Relaxed structures from a DFT study of one NH3 molecule in fluorosilicate glass (SiOF) with 7% F (modelled as Si36F8O68)

They can include metastable forms, forms that only their symmetry keeps from distorting, and reference structures, such as a clean host or a free molecule. Many lattices were held, and may come from another functional. Learned potentials proposed many of the starting structures, and made any amorphous part.

A cell of the film with one added NH3 (8 F, 3 H, 1 N, 68 O and 36 Si atoms), relaxed in r2SCAN+rVV10:
116
Lattice="12.0532 0.0236 -0.2607 0.0233 12.0602 -0.1696 -0.2632 -0.1715 11.6149" pbc="T T T"
Si 3.773 11.321 -0.162
O 5.687 3.77 -0.133
O 3.197 7.211 0.04
O 10.948 2.602 0.074
O 5.28 11.442 0.404
O 9.005 0.885 0.492
O 11.275 8.348 0.549
O 7.153 6.967 0.697
O 3.584 2.482 0.84
O 2.744 0.045 1.006
Si 4.675 3.656 1.105
Si 9.955 1.982 1.204
O 3.899 5.027 1.338
Si 3.339 6.52 1.491
F 7.271 10.423 1.539
Si 2.887 1.419 1.841
O 8.944 3.064 1.841
Si 5.982 11.29 1.828
O 1.869 6.534 2.143
Si 7.916 6.989 2.122
O 9.186 7.992 2.129
Si 10.758 8.37 2.074
O 1.428 1.886 2.311
O 10.879 1.35 2.35
O 5.518 3.217 2.431
O 8.389 5.5 2.472
O 4.367 7.28 2.49
O 6.375 0.672 2.585
O 11.028 9.864 2.662
O 4.962 10.519 2.805
O 11.592 7.255 2.898
O 3.879 1.288 3.145
Si 8.938 4.124 3.055
H 8.644 10.616 3.151
Si 0.273 1.396 3.326
Si 5.422 1.818 3.253
O 6.869 7.435 3.27
Si 0.987 6.589 3.484
O 10.451 4.313 3.557
O 0.621 11.932 3.604
H 7.473 9.651 3.731
Si 5.343 7.325 3.78
Si 11.656 10.787 3.846
O 0.856 5.076 4.039
N 8.201 10.304 4.01
O 2.761 9.866 4.222
Si 4.361 10.08 4.231
O 8.039 3.601 4.291
Si 11.806 4.078 4.379
O 0.207 2.501 4.52
H 8.886 9.701 4.462
O 1.708 7.499 4.612
O 5.016 8.66 4.617
O 10.491 11.596 4.585
O 5.962 2.056 4.754
O 5.125 6.089 4.814
O 0.345 9.763 5.129
O 8.43 1.154 5.238
Si 7.463 2.433 5.235
Si 1.767 9.01 5.193
O 4.727 11.164 5.359
Si 9.547 0.191 5.881
O 11.576 4.482 5.928
F 7.25 9.13 6.034
F 11.278 7.073 6.054
Si 4.804 5.938 6.396
O 3.644 4.801 6.61
F 7.361 2.97 6.716
O 2.232 8.971 6.738
O 9.023 11.096 6.687
F 10.479 1.123 6.767
Si 11.854 5.804 6.811
O 4.217 7.291 7.03
Si 4.932 11.19 6.959
Si 7.706 10.257 7.051
O 6.132 5.556 7.214
O 1.383 6.05 7.299
O 6.518 11.337 7.256
O 4.061 0.376 7.687
Si 2.492 4.953 7.732
Si 3.482 8.557 7.683
O 4.493 9.816 7.688
O 1.658 3.607 8.015
O 11.128 5.635 8.22
O 8.484 5.558 8.299
O 8.035 9.341 8.327
Si 6.907 5.364 8.612
Si 3.575 0.932 9.12
O 2.015 1.347 9.144
F 3.225 5.378 9.078
O 11.703 2.483 9.182
O 6.581 3.893 9.199
Si 9.836 5.552 9.171
O 3.062 8.197 9.2
Si 1.221 2.727 9.296
O 4.484 2.226 9.461
O 9.276 1.566 9.669
O 6.521 6.49 9.708
Si 8.426 9.736 9.836
O 9.859 4.176 10
O 8.034 11.288 9.986
O 3.67 11.772 9.986
Si 10.394 2.661 10.105
Si 5.837 2.817 10.13
F 0.116 8.058 10.129
O 10.004 9.479 10.103
O 9.909 6.814 10.185
O 6.787 1.552 10.47
Si 8.187 0.762 10.58
F 1.658 3.532 10.594
Si 10.761 8.134 10.586
Si 3.499 8.254 10.757
O 7.625 8.738 10.799
Si 6.543 7.55 10.922
O 5.103 8.26 10.934
O 2.958 9.646 11.378

A cell of the film with one added NH3 (8 F, 3 H, 1 N, 68 O and 36 Si atoms), relaxed in r2SCAN+rVV10:
116
Lattice="12.0532 0.0236 -0.2607 0.0233 12.0602 -0.1696 -0.2632 -0.1715 11.6149" pbc="T T T"
Si 4.075 11.305 -0.101
O 3.188 7.358 0.013
O 10.895 2.617 0.101
O 8.91 0.927 0.443
O 11.079 8.581 0.407
O 5.555 11.033 0.519
O 7.031 7.157 0.567
O 3.445 2.592 0.882
Si 4.601 3.728 1.041
O 3.116 0.026 1.128
Si 9.863 1.993 1.197
O 3.913 5.151 1.23
Si 3.303 6.619 1.433
O 8.884 3.105 1.837
Si 2.889 1.432 1.877
O 1.807 6.59 2.01
Si 7.821 7.104 1.978
O 9.049 8.139 1.964
Si 10.622 8.492 1.965
Si 6.037 11.278 2.033
O 1.338 1.613 2.231
O 8.389 5.617 2.227
O 10.76 1.316 2.336
F 7.403 10.527 2.266
O 5.47 3.327 2.364
O 6.225 0.788 2.509
O 4.267 7.374 2.499
O 11.478 7.291 2.643
O 10.979 9.943 2.587
Si 8.86 4.273 2.948
O 4.875 10.679 2.962
O 3.79 1.51 3.246
Si 5.354 1.958 3.231
O 6.793 7.432 3.187
Si 0.16 1.354 3.304
Si 0.858 6.643 3.301
O 10.328 4.419 3.581
O 0.747 5.122 3.831
Si 5.284 7.377 3.756
O 0.361 11.973 3.827
Si 11.426 10.744 3.915
O 7.865 3.901 4.173
O 2.662 9.836 4.194
Si 11.751 4.146 4.272
Si 4.25 10.102 4.314
O 0.159 2.587 4.36
O 1.528 7.512 4.488
O 4.992 8.701 4.643
O 5.97 2.178 4.709
H 8.524 8.698 4.653
O 10.139 11.373 4.671
O 5.068 6.12 4.769
H 9.451 7.355 4.805
N 9.478 8.374 4.792
O 8.544 1.446 4.893
Si 7.472 2.642 5.088
Si 1.63 8.99 5.131
O 0.214 9.753 5.157
F 7.268 10.196 5.534
O 4.488 11.169 5.493
H 9.758 8.646 5.733
Si 9.52 0.482 5.753
O 11.665 4.517 5.846
F 11.482 7.1 6.179
F 10.682 1.367 6.36
Si 4.818 5.917 6.358
F 7.485 3.039 6.616
O 3.736 4.711 6.62
O 2.162 8.871 6.65
O 8.733 11.898 6.82
O 4.204 7.242 7.034
Si 7.544 10.828 6.97
O 6.204 5.573 7.099
Si -0.073 5.723 7.096
Si 4.651 11.214 7.09
O 1.506 5.907 7.372
O 6.197 11.582 7.433
Si 3.378 8.481 7.636
O 4.359 9.767 7.748
O 3.639 0.286 7.833
Si 2.619 4.809 7.785
O 7.974 9.627 7.959
O 1.801 3.454 8.111
O 8.558 5.524 8.194
O 11.205 5.526 8.213
Si 6.974 5.358 8.499
O 6.627 3.914 9.13
F 3.384 5.258 9.107
Si 9.878 5.54 9.122
O 2.864 8.116 9.121
O 4.511 2.318 9.245
O 11.716 2.503 9.236
Si 3.572 1.001 9.278
Si 1.238 2.773 9.473
Si 8.387 9.81 9.528
O 9.269 1.623 9.645
O 6.59 6.477 9.589
O 2.05 1.401 9.656
O 9.955 9.472 9.74
O 8.046 11.348 9.85
Si 5.823 2.859 10.031
O 9.857 4.211 10.022
Si 10.385 2.695 10.131
O 9.918 6.841 10.081
F 0.101 8.121 10.095
O 4.085 -0.048 10.374
O 6.751 1.585 10.385
Si 10.698 8.215 10.446
Si 8.153 0.807 10.51
O 7.572 8.798 10.464
Si 3.448 8.311 10.614
O 5.054 8.271 10.603
F 1.524 3.791 10.659
Si 6.506 7.615 10.716
O 3.033 9.777 11.155
O 5.324 3.581 11.387

A cell of the film with one added NH3 (8 F, 3 H, 1 N, 68 O and 36 Si atoms), relaxed in r2SCAN+rVV10:
116
Lattice="11.7977 -0.0413 0.3888 -0.0411 11.6705 -0.2597 0.3926 -0.262 12.277" pbc="T T T"
Si 7.219 6.918 0.249
Si 5.638 9.336 0.201
O 0.245 0.337 0.316
Si 2.611 4.057 0.342
O 3.995 4.94 0.358
O 2.98 2.514 0.705
O 6.611 10.512 0.747
O 4.168 9.573 0.814
O 9.698 4.244 0.872
O 6.18 7.965 0.866
Si 2.655 9.13 1.043
Si 6.496 0.433 1.07
O 4.923 0.776 1.215
O 9.604 0.913 1.229
O 1.529 4.593 1.407
O 8.096 6.309 1.445
O 1.833 10.463 1.445
Si 0.392 11.153 1.407
Si 3.976 1.91 1.825
Si 8.657 4.893 1.924
O 7.346 3.928 2.042
F 10.556 7.469 1.978
O 11.019 9.997 1.95
O 2.509 8.032 2.22
O 7.303 1.027 2.357
O 4.893 3.114 2.388
Si 8.893 1.093 2.648
F 0.304 0.484 2.891
Si 10.732 8.733 2.913
Si 6.055 4.009 2.997
Si 1.229 4.59 3.008
O 3.132 1.371 3.102
F 5.569 5.513 3.078
O 9.399 2.402 3.405
O 9.344 4.994 3.388
O 1.197 6.112 3.516
Si 1.597 7.67 3.496
O 0.222 8.534 3.466
F 9.273 -0.096 3.62
O 11.639 3.798 3.735
O 2.405 3.807 3.799
O 9.42 8.896 3.825
Si 10.066 3.708 4.077
Si 2.778 2.334 4.365
O 6.382 3.524 4.505
O 2.397 8.049 4.845
O 7.594 10.349 5.103
O 1.547 1.759 5.195
O 6.322 1.011 5.26
O 4.076 2.455 5.329
Si 8.776 9.268 5.25
Si 5.675 2.47 5.5
O 9.787 3.652 5.659
F 8.121 7.948 5.846
F 5.127 10.524 5.786
Si 6.505 11.296 5.803
O 0.195 11.379 5.816
O 9.88 9.772 6.306
Si 2.002 8.338 6.378
O 0.452 8.789 6.448
Si 0.734 1.2 6.455
F 5.965 2.952 6.981
O 2.951 9.48 6.99
Si 11.331 10.068 6.953
Si 9.908 2.947 7.109
O 11.3 2.137 7.187
H 6.04 6.944 7.241
O 2.22 6.965 7.219
O 8.701 1.901 7.372
O 6.942 -0.031 7.578
H 4.426 6.768 7.572
O 1.688 1.172 7.743
N 5.362 6.761 7.984
O 9.831 4.103 8.228
H 5.528 5.814 8.333
Si 7.938 0.919 8.417
Si 3.69 9.93 8.363
Si 1.668 6.091 8.466
O 5.168 9.302 8.486
O 11.201 10.444 8.517
O 2.655 4.814 8.586
O 11.966 5.573 8.564
O 3.787 -0.131 8.675
Si 2.737 1.054 8.94
O 3.547 2.423 9.144
O 8.986 -0.004 9.208
Si 10.527 5.195 9.192
O 9.638 6.537 9.254
O 7.226 7.567 9.283
O 7.097 1.75 9.518
Si 5.674 8.104 9.504
O 2.781 9.387 9.606
Si 9.977 10.598 9.563
Si 3.367 3.916 9.716
O 9.31 9.148 9.738
O 1.74 6.958 9.828
Si 8.7 7.672 9.931
O 4.839 4.537 10.056
O 4.338 7.374 10.234
F 1.912 0.745 10.257
Si 2.844 7.986 10.43
O 10.764 4.52 10.651
O 6.054 9.045 10.877
O 10.539 11.182 10.949
Si 7.379 2.111 11.066
O 8.766 2.925 11.133
O 2.472 3.879 11.085
Si 5.561 4.491 11.523
O 8.645 7.361 11.515
O 11.207 2.078 11.684
O 6.175 3.002 11.662
Si 10.225 3.374 11.653
O 6.758 5.544 11.69
O 7.471 0.783 11.97
O 2.439 8.22 11.968
Si 11.072 0.579 12.301

A cell of the film with one added NH3 (8 F, 3 H, 1 N, 68 O and 36 Si atoms), relaxed in r2SCAN+rVV10:
116
Lattice="11.7977 -0.0413 0.3888 -0.0411 11.6705 -0.2597 0.3926 -0.262 12.277" pbc="T T T"
O 0.226 0.373 0.211
Si 7.182 6.884 0.206
Si 5.752 9.464 0.349
Si 2.55 3.92 0.36
O 3.872 4.892 0.378
O 2.995 2.406 0.765
O 9.631 4.191 0.763
O 6.254 8.024 0.844
O 4.256 9.641 0.896
Si 2.722 9.219 1.016
O 6.734 10.586 0.954
Si 6.598 0.517 1.264
O 9.605 0.815 1.288
O 1.907 10.577 1.327
Si 0.464 11.269 1.331
O 5.011 0.787 1.397
O 1.449 4.419 1.423
O 8.092 6.262 1.352
F 10.514 7.622 1.843
Si 4.001 1.907 1.927
Si 8.634 4.838 1.859
O 7.293 3.921 1.996
O 11.117 10.111 1.973
O 2.49 8.14 2.191
O 4.85 3.18 2.438
O 7.408 1.111 2.534
Si 9.021 1.246 2.729
F 0.441 0.646 2.777
Si 10.743 8.821 2.848
Si 6.047 4.06 3.002
Si 1.234 4.538 3.03
F 5.593 5.576 3.053
O 3.187 1.378 3.226
O 9.535 2.659 3.199
O 9.305 5.082 3.302
O 1.237 6.109 3.39
Si 1.591 7.672 3.435
O 0.168 8.467 3.441
O 9.42 9.022 3.733
F 9.462 0.173 3.818
O 2.434 3.823 3.85
O 11.665 3.819 3.896
Si 10.063 3.919 4.206
Si 2.833 2.375 4.462
O 6.404 3.6 4.509
H 10.856 6.334 4.825
O 2.354 8.001 4.809
O 7.635 10.421 5.095
Si 8.827 9.354 5.19
O 6.369 1.091 5.304
O 1.619 1.795 5.315
O 4.132 2.538 5.416
N 10.456 5.595 5.405
Si 5.738 2.558 5.544
O 9.496 3.235 5.589
F 5.131 10.56 5.647
H 9.579 5.958 5.786
F 8.239 7.991 5.765
O 0.393 11.286 5.84
Si 6.502 11.335 5.776
H 11.09 5.448 6.192
O 9.97 9.815 6.223
Si 2.021 8.246 6.362
Si 0.761 1.152 6.497
O 0.478 8.731 6.517
O 3.039 9.358 6.916
F 6.077 3.04 7.01
Si 11.393 10.044 6.955
O 11.209 1.94 7.118
Si 9.825 2.76 7.083
O 2.209 6.863 7.182
O 6.854 -0.097 7.59
O 8.645 1.815 7.625
O 1.591 1.206 7.873
O 9.962 4.063 8.029
Si 3.721 9.906 8.266
O 3.778 -0.157 8.506
Si 7.818 0.779 8.537
Si 1.665 6.051 8.467
O 5.229 9.341 8.484
O 11.153 10.471 8.496
O 2.46 4.655 8.603
O 11.895 5.734 8.617
Si 2.766 1.016 8.937
O 3.597 2.373 9.132
Si 10.477 5.132 9.111
O 9.415 6.351 9.111
O 7.089 7.623 9.247
O 8.822 -0.21 9.304
O 2.822 9.378 9.523
O 6.923 1.535 9.645
O 9.368 8.966 9.619
Si 9.933 10.474 9.562
Si 3.288 3.841 9.723
Si 5.772 8.436 9.715
O 1.921 6.901 9.825
Si 8.618 7.56 9.821
O 4.689 4.584 10.081
O 4.51 7.506 10.201
F 2.09 0.623 10.312
Si 2.957 8.005 10.382
O 10.711 4.424 10.546
O 8.62 2.98 11.005
O 6.18 9.346 11.002
O 10.453 11.015 10.987
Si 7.27 2.099 11.116
O 2.409 3.692 11.101
O 8.576 7.267 11.401
Si 5.433 4.495 11.527
O 10.998 1.954 11.561
Si 10.105 3.312 11.552
O 6.055 3.005 11.651
O 6.609 5.563 11.72
O 2.594 8.278 11.92
O 7.509 0.886 12.147
Si 10.971 0.494 12.278

A cell of the film with one added NH3 (8 F, 3 H, 1 N, 68 O and 36 Si atoms), relaxed in r2SCAN+rVV10:
116
Lattice="11.7977 -0.0413 0.3888 -0.0411 11.6705 -0.2597 0.3926 -0.262 12.277" pbc="T T T"
O 0.171 0.259 0.223
Si 7.238 6.922 0.242
Si 2.55 4.062 0.345
O 3.918 4.97 0.374
Si 5.716 9.427 0.381
O 2.943 2.53 0.733
O 9.743 4.198 0.878
O 6.304 8.034 0.943
O 4.227 9.583 0.944
O 6.656 10.599 0.956
Si 6.481 0.523 1.131
Si 2.698 9.121 1.054
O 9.537 0.866 1.153
O 4.898 0.805 1.26
O 1.828 10.448 1.344
Si 0.369 11.114 1.33
O 1.462 4.595 1.405
O 8.167 6.304 1.396
Si 3.952 1.954 1.851
Si 8.69 4.871 1.899
O 11.019 9.949 1.926
O 7.352 3.947 1.995
F 10.704 7.406 2.007
O 2.532 8.04 2.235
O 7.298 1.178 2.37
O 4.883 3.172 2.372
Si 8.9 1.095 2.603
F 0.311 0.478 2.789
Si 10.772 8.701 2.927
Si 6.08 4.017 2.977
Si 1.212 4.617 3.013
O 3.139 1.414 3.143
F 5.653 5.548 3.083
F 9.173 11.525 3.265
O 9.486 2.371 3.351
O 9.324 4.966 3.389
H 6.901 8.551 3.371
O 1.173 6.141 3.503
Si 1.613 7.686 3.511
O 0.273 8.594 3.488
O 11.641 3.824 3.792
O 2.413 3.856 3.785
O 9.432 8.785 3.78
Si 10.066 3.685 4.082
H 7.29 7.194 4.193
N 7.09 8.189 4.308
Si 2.783 2.397 4.39
O 6.416 3.524 4.477
H 6.225 8.26 4.848
O 2.438 8.017 4.852
O 6.275 1.016 5.228
O 1.552 1.832 5.219
Si 8.68 9.142 5.202
O 7.711 10.47 5.248
O 4.087 2.54 5.34
Si 5.688 2.497 5.491
O 9.736 3.585 5.65
F 5.185 10.448 5.694
O 0.376 11.326 5.793
Si 6.503 11.33 5.81
O 9.993 9.817 6.006
F 8.451 7.993 6.321
Si 0.762 1.176 6.449
Si 2.02 8.283 6.387
O 0.487 8.771 6.471
Si 11.334 10.047 6.82
F 6.014 2.968 6.963
O 3.026 9.394 6.98
O 11.24 2.004 7.138
Si 9.885 2.867 7.094
O 2.203 6.901 7.207
O 8.647 1.87 7.39
O 6.744 0.069 7.609
O 1.688 1.244 7.762
O 9.897 4.02 8.214
Si 3.707 9.904 8.342
Si 7.832 0.928 8.429
O 11.08 10.466 8.374
Si 1.68 6.035 8.458
O 5.219 9.325 8.525
O 3.764 -0.161 8.632
O 2.554 4.678 8.557
O 11.926 5.652 8.636
Si 2.739 1.039 8.943
O 8.817 -0.084 9.192
O 3.587 2.373 9.212
Si 10.493 5.159 9.18
O 9.487 6.423 9.181
O 7.086 7.581 9.278
O 7.054 1.797 9.545
Si 9.889 10.551 9.452
O 9.262 9.073 9.617
O 2.825 9.346 9.599
Si 3.332 3.881 9.72
Si 5.758 8.381 9.729
O 1.903 6.861 9.838
Si 8.624 7.615 9.836
O 4.758 4.58 10.081
F 1.917 0.678 10.248
O 4.499 7.437 10.189
Si 2.951 7.942 10.406
O 10.719 4.508 10.653
O 10.459 11.124 10.851
O 6.14 9.265 11.042
Si 7.319 2.148 11.092
O 2.42 3.844 11.086
O 8.707 2.954 11.188
O 8.592 7.349 11.435
Si 5.486 4.533 11.536
O 11.143 2.018 11.61
Si 10.203 3.345 11.644
O 6.121 3.05 11.682
O 6.667 5.6 11.757
O 7.393 0.801 11.98
O 2.612 8.159 11.958
Si 10.999 0.51 12.214

A cell of the film with one added NH3 (8 F, 3 H, 1 N, 68 O and 36 Si atoms), relaxed in r2SCAN+rVV10:
116
Lattice="11.7977 -0.0413 0.3888 -0.0411 11.6705 -0.2597 0.3926 -0.262 12.277" pbc="T T T"
Si 7.184 6.855 0.15
O 0.225 0.416 0.331
Si 2.539 4.02 0.326
O 3.914 4.921 0.334
Si 5.695 9.414 0.332
O 2.945 2.486 0.695
H 9.164 8.805 0.734
O 6.259 7.985 0.821
O 9.73 4.183 0.871
O 4.226 9.556 0.918
O 6.659 10.57 0.927
Si 2.677 9.157 1.023
Si 6.478 0.501 1.121
O 4.896 0.773 1.233
O 9.556 0.963 1.22
O 8.11 6.257 1.319
O 1.922 10.552 1.324
O 1.467 4.536 1.406
Si 0.458 11.2 1.4
N 8.995 8.944 1.732
Si 3.945 1.921 1.825
Si 8.662 4.853 1.877
H 8.6 9.874 1.854
O 7.34 3.908 1.975
H 8.28 8.281 2.026
O 11.137 10.03 1.953
F 10.773 7.294 2.074
O 2.445 8.058 2.169
O 4.877 3.135 2.348
O 7.276 1.14 2.383
Si 8.873 1.137 2.652
Si 10.593 8.727 2.822
F 0.401 0.528 2.892
Si 6.069 3.986 2.964
Si 1.198 4.6 3.013
O 3.132 1.391 3.118
F 5.626 5.504 3.06
F 9.154 11.525 3.268
O 9.297 4.984 3.357
Si 1.492 7.712 3.434
O 0.165 8.603 3.403
O 9.417 2.384 3.464
O 1.158 6.13 3.461
O 2.375 3.817 3.813
O 11.61 3.817 3.784
Si 10.038 3.736 4.098
O 9.536 8.8 4.088
Si 2.796 2.358 4.383
O 6.433 3.467 4.448
O 2.332 8.036 4.779
O 7.656 10.321 5.16
O 6.35 0.976 5.273
O 1.618 1.74 5.253
O 4.123 2.482 5.306
Si 8.84 9.248 5.437
Si 5.721 2.451 5.482
O 9.714 3.706 5.671
F 5.169 10.493 5.801
Si 6.546 11.267 5.827
O 0.262 11.367 5.9
F 8.171 7.985 6.124
Si 2.005 8.265 6.327
Si 0.748 1.214 6.483
O 0.477 8.778 6.506
O 9.887 9.857 6.5
O 3.023 9.373 6.904
F 6.03 2.94 6.953
Si 11.388 10.07 7.049
O 11.283 2.141 7.085
Si 9.892 2.945 7.085
O 2.193 6.883 7.151
O 8.705 1.883 7.369
O 6.97 -0.063 7.608
O 1.606 1.259 7.84
O 9.862 4.059 8.241
Si 3.702 9.905 8.256
Si 7.965 0.902 8.426
Si 1.68 6.041 8.423
O 3.748 -0.156 8.534
O 2.512 4.658 8.53
O 5.218 9.349 8.471
O 11.918 5.675 8.629
O 11.282 10.428 8.629
Si 2.729 1.017 8.948
O 9.509 6.497 9.135
O 9.039 0.011 9.23
O 3.571 2.358 9.197
Si 10.484 5.205 9.179
O 7.097 7.64 9.247
O 7.106 1.719 9.521
O 2.817 9.36 9.515
Si 9.99 10.576 9.587
Si 3.289 3.864 9.694
Si 5.754 8.428 9.688
O 9.265 9.131 9.683
O 1.928 6.872 9.796
Si 8.627 7.658 9.813
O 4.715 4.569 10.033
O 4.506 7.481 10.171
F 1.987 0.611 10.286
Si 2.949 7.982 10.362
O 10.682 4.559 10.66
O 6.137 9.323 10.996
O 10.479 11.093 11.034
Si 7.328 2.116 11.064
O 2.392 3.818 11.07
O 8.69 2.969 11.167
O 8.587 7.313 11.398
Si 5.455 4.476 11.474
O 11.129 2.036 11.584
O 6.089 2.992 11.604
Si 10.185 3.363 11.626
O 6.655 5.531 11.648
O 2.582 8.248 11.898
O 7.426 0.793 11.989
Si 11.037 0.574 12.303

A cell of the film with one added NH3 (8 F, 3 H, 1 N, 68 O and 36 Si atoms), relaxed in r2SCAN+rVV10:
116
Lattice="11.7977 -0.0413 0.3888 -0.0411 11.6705 -0.2597 0.3926 -0.262 12.277" pbc="T T T"
Si 7.157 6.881 0.216
O 0.136 0.286 0.265
Si 2.521 4.03 0.334
O 3.893 4.929 0.341
Si 5.626 9.381 0.382
O 2.906 2.493 0.699
O 9.652 4.151 0.851
O 6.169 7.955 0.886
O 6.592 10.543 0.936
O 4.145 9.554 0.964
Si 6.423 0.466 1.116
Si 2.616 9.1 1.053
O 4.842 0.762 1.241
O 9.492 0.85 1.188
O 1.451 4.561 1.414
O 8.093 6.262 1.355
O 1.758 10.429 1.373
Si 0.312 11.113 1.358
Si 3.9 1.913 1.832
Si 8.612 4.84 1.879
O 10.949 9.952 1.921
O 7.284 3.908 1.989
F 10.524 7.424 1.967
O 2.403 7.995 2.205
O 7.232 1.121 2.362
O 4.821 3.126 2.372
Si 8.826 1.078 2.625
F 0.241 0.445 2.842
Si 10.663 8.697 2.896
Si 6.026 3.959 2.995
Si 1.167 4.563 3.017
O 3.054 1.375 3.104
F 5.586 5.477 3.122
O 9.288 4.953 3.348
F 9.12 11.533 3.318
O 9.397 2.359 3.368
O 1.096 6.088 3.511
Si 1.505 7.64 3.491
O 0.141 8.522 3.473
O 2.353 3.807 3.817
O 11.587 3.766 3.76
O 9.336 8.855 3.782
Si 10.009 3.677 4.06
Si 2.735 2.333 4.381
O 6.412 3.392 4.451
O 2.333 7.996 4.825
O 7.528 10.293 5.09
O 6.228 0.94 5.233
O 1.504 1.75 5.206
Si 8.723 9.228 5.225
O 4.039 2.413 5.326
Si 5.638 2.437 5.497
O 9.693 3.61 5.634
H 5.45 5.995 5.663
F 8.12 7.9 5.846
F 5.066 10.44 5.788
Si 6.429 11.241 5.781
O 0.197 11.334 5.817
N 4.877 5.328 6.18
H 3.931 5.705 6.195
O 9.854 9.762 6.239
Si 0.685 1.173 6.449
Si 1.946 8.259 6.364
O 0.409 8.751 6.448
Si 11.29 10.032 6.925
F 5.991 2.799 6.995
O 2.933 9.374 6.968
O 11.214 2.071 7.138
Si 9.83 2.891 7.074
H 5.212 5.338 7.143
O 2.112 6.873 7.183
O 8.625 1.851 7.358
O 6.87 -0.092 7.56
O 1.601 1.182 7.767
O 9.79 4.04 8.197
Si 3.641 9.89 8.317
Si 7.847 0.878 8.394
Si 1.592 6.027 8.455
O 5.145 9.301 8.506
O 11.113 10.397 8.49
O 3.714 -0.174 8.603
O 2.475 4.678 8.556
O 11.839 5.644 8.631
Si 2.676 1.01 8.933
O 8.897 -0.038 9.198
O 3.5 2.362 9.182
Si 10.404 5.157 9.177
O 9.413 6.435 9.183
O 7.008 7.576 9.276
O 6.999 1.692 9.502
Si 9.871 10.531 9.514
O 9.169 9.081 9.61
O 2.754 9.347 9.578
Si 3.26 3.866 9.706
Si 5.671 8.368 9.724
O 1.81 6.874 9.819
Si 8.542 7.618 9.846
O 4.699 4.553 10.04
O 4.409 7.416 10.167
F 1.88 0.641 10.251
Si 2.87 7.945 10.39
O 10.634 4.482 10.637
O 10.418 11.058 10.933
Si 7.257 2.075 11.047
O 6.027 9.255 11.038
O 8.641 2.894 11.13
O 2.366 3.83 11.081
O 8.514 7.358 11.439
Si 5.446 4.483 11.489
O 11.071 1.983 11.596
O 6.055 2.987 11.612
Si 10.12 3.305 11.618
O 6.644 5.535 11.688
O 2.529 8.173 11.938
O 7.344 0.75 11.967
Si 10.95 0.497 12.252

A cell of the film with one added NH3 (8 F, 3 H, 1 N, 68 O and 36 Si atoms), relaxed in r2SCAN+rVV10:
116
Lattice="11.7977 -0.0413 0.3888 -0.0411 11.6705 -0.2597 0.3926 -0.262 12.277" pbc="T T T"
O 0.235 0.332 0.229
Si 2.543 3.965 0.345
Si 7.212 6.925 0.257
O 3.883 4.915 0.363
Si 5.743 9.468 0.383
O 2.944 2.477 0.841
O 9.799 4.25 0.852
O 6.276 8.049 0.914
O 6.713 10.627 0.928
O 4.258 9.659 0.95
Si 6.519 0.551 1.148
Si 2.725 9.239 1.071
O 9.603 0.878 1.229
O 4.942 0.827 1.286
O 1.364 4.562 1.279
O 8.183 6.334 1.383
O 1.888 10.573 1.421
Si 0.431 11.235 1.366
Si 8.745 4.921 1.88
F 10.615 7.541 1.932
Si 4.007 1.96 1.959
O 7.44 3.962 1.978
O 11.093 10.058 1.985
O 2.527 8.118 2.21
O 4.988 3.202 2.312
O 7.34 1.186 2.399
Si 8.933 1.141 2.657
F 0.332 0.63 2.788
Si 1.238 4.581 2.899
Si 10.783 8.775 2.91
Si 6.164 4.034 2.959
F 5.718 5.551 3.081
O 3.328 1.449 3.311
O 9.419 5.042 3.349
O 9.513 2.444 3.358
O 1.274 6.106 3.411
O 2.476 3.757 3.501
Si 1.63 7.671 3.467
O 0.248 8.522 3.484
F 9.266 -0.045 3.647
O 9.46 8.933 3.799
O 11.69 3.851 3.859
Si 10.097 3.756 4.078
O 6.541 3.508 4.439
Si 2.824 2.505 4.535
O 2.43 7.968 4.835
O 1.664 1.539 5.136
O 7.643 10.32 5.141
O 6.423 1.004 5.224
Si 8.802 9.212 5.241
O 4.24 2.574 5.378
Si 5.831 2.49 5.47
O 9.724 3.681 5.64
F 8.151 7.863 5.748
H 2.71 4.793 5.814
F 5.166 10.549 5.771
Si 6.555 11.301 5.792
H 1.209 4.129 5.873
N 2.205 3.914 5.952
O 11.945 11.283 6.224
O 9.904 9.642 6.335
Si 0.761 1.133 6.38
Si 2.065 8.287 6.368
O 0.526 8.762 6.467
F 6.223 2.952 6.936
H 2.376 3.647 6.923
O 3.052 9.42 6.935
O 11.37 2.165 6.991
Si 11.342 9.992 6.976
Si 9.95 2.928 7.053
O 2.249 6.927 7.233
O 8.791 1.858 7.388
O 6.955 -0.008 7.575
O 1.633 1.169 7.741
O 9.96 4.058 8.194
Si 3.745 9.955 8.286
Si 7.968 0.916 8.42
O 3.819 -0.107 8.539
Si 1.666 6.144 8.52
O 5.242 9.361 8.509
O 11.197 10.35 8.545
O 11.921 5.76 8.637
O 2.513 4.778 8.663
Si 2.767 1.064 8.863
O 3.568 2.454 9.001
O 8.99 -0.045 9.202
Si 10.503 5.205 9.177
O 9.466 6.444 9.171
O 7.062 7.592 9.281
O 7.145 1.754 9.528
O 2.838 9.447 9.548
Si 9.943 10.524 9.551
Si 3.339 3.884 9.719
Si 5.75 8.424 9.733
O 9.224 9.085 9.652
O 1.855 7.007 9.871
Si 8.594 7.618 9.852
O 4.749 4.598 10.083
F 2.042 0.746 10.232
O 4.465 7.512 10.195
Si 2.937 8.076 10.412
O 10.761 4.527 10.63
O 6.146 9.31 11.035
O 10.473 11.079 10.964
Si 7.356 2.161 11.076
O 2.455 3.677 11.07
O 8.709 3.032 11.171
O 8.57 7.329 11.435
Si 5.472 4.514 11.545
O 11.111 2.016 11.592
O 6.113 3.031 11.613
Si 10.217 3.377 11.628
O 6.641 5.584 11.796
O 7.463 0.849 12.008
O 2.596 8.347 11.952
Si 11.022 0.531 12.261
